Relaxed surfaces of Ta3C8Sc6Br (P-3m1)

Miller indices refer to the conventional cell with roughly a = 3.3 Å, c = 25.3 Å. A slab's termination, or an adsorbate's site, needn't be the most stable one. Unless it was free, the lattice is the bulk crystal's, which may come from another functional.

A (01-16) slab (5 Br, 40 C, 30 Sc and 15 Ta atoms), relaxed in r2SCAN with the first 20 atoms held:
90
Lattice="3.2579 0 0 0 30.3765 0 0 0 25.1996" pbc="T T F"
Sc 0 9.664 10.722
Sc 1.629 15.995 12.135
C 0 17.395 12.329
Sc 1.629 19.123 12.301
C 0 20.812 12.301
Ta 1.629 22.358 12.396
C 0 23.893 12.498
Sc 1.629 25.581 12.498
C 0 27.266 12.5
Br 0 13.616 12.6
Ta 1.629 28.804 12.6
Sc 1.629 1.651 12.702
C 0 3.339 12.701
C 0 30.343 12.7
Ta 1.629 4.874 12.804
C 0 6.42 12.899
Sc 1.629 8.109 12.898
C 0 9.837 12.871
Sc 1.629 11.236 13.064
Sc 0 17.568 14.478
Br 0 10.424 6.941
Sc 1.629 12.892 7.175
C 0 14.227 7.457
Sc 1.629 16.116 7.603
C 0 17.772 7.696
Ta 1.629 19.295 7.946
C 0 20.812 7.89
Sc 1.629 22.538 7.879
C 0 24.249 7.901
C 0 0.27 8.105
Ta 1.629 25.731 8.136
C 0 27.265 8.077
Sc 1.629 28.963 8.072
Sc 1.629 4.94 8.213
C 0 6.561 8.181
Sc 1.629 7.977 8.183
Ta 1.629 1.756 8.347
C 0 3.242 8.284
Sc 0 14.402 9.648
Br 1.629 11.967 9.892
C 1.629 15.79 9.943
Sc 0 17.55 9.995
C 1.629 19.251 9.992
Ta 0 20.872 10.11
C 1.629 22.36 10.175
Sc 0 24.041 10.216
C 1.629 25.731 10.186
Ta 0 27.313 10.302
Sc 0 0.092 10.423
C 1.629 1.779 10.4
C 1.629 8.297 10.431
C 1.629 28.805 10.379
Ta 0 3.37 10.501
Sc 0 6.562 10.491
C 1.629 4.864 10.564
C 1.629 22.368 14.636
Sc 0 20.669 14.709
Ta 0 23.862 14.698
C 1.629 18.935 14.768
C 1.629 25.453 14.8
Sc 0 27.139 14.776
C 1.629 28.803 14.821
Ta 0 30.295 14.897
C 1.629 1.501 15.013
Sc 0 3.191 14.984
C 1.629 4.871 15.024
Ta 0 6.36 15.09
C 1.629 7.981 15.208
Sc 0 9.682 15.204
C 1.629 11.442 15.257
Br 1.629 15.265 15.308
Sc 0 12.83 15.551
C 0 23.99 16.916
Ta 1.629 25.476 16.853
Sc 1.629 19.255 17.017
C 0 20.671 17.018
Sc 1.629 22.292 16.986
Ta 1.629 1.501 17.063
C 0 26.962 17.095
Sc 1.629 28.646 17.128
C 0 30.343 17.122
C 0 2.983 17.299
Sc 1.629 4.694 17.32
C 0 6.42 17.31
Ta 1.629 7.937 17.254
C 0 9.46 17.503
Sc 1.629 11.116 17.597
C 0 13.005 17.742
Sc 1.629 14.34 18.025
Br 0 16.807 18.258
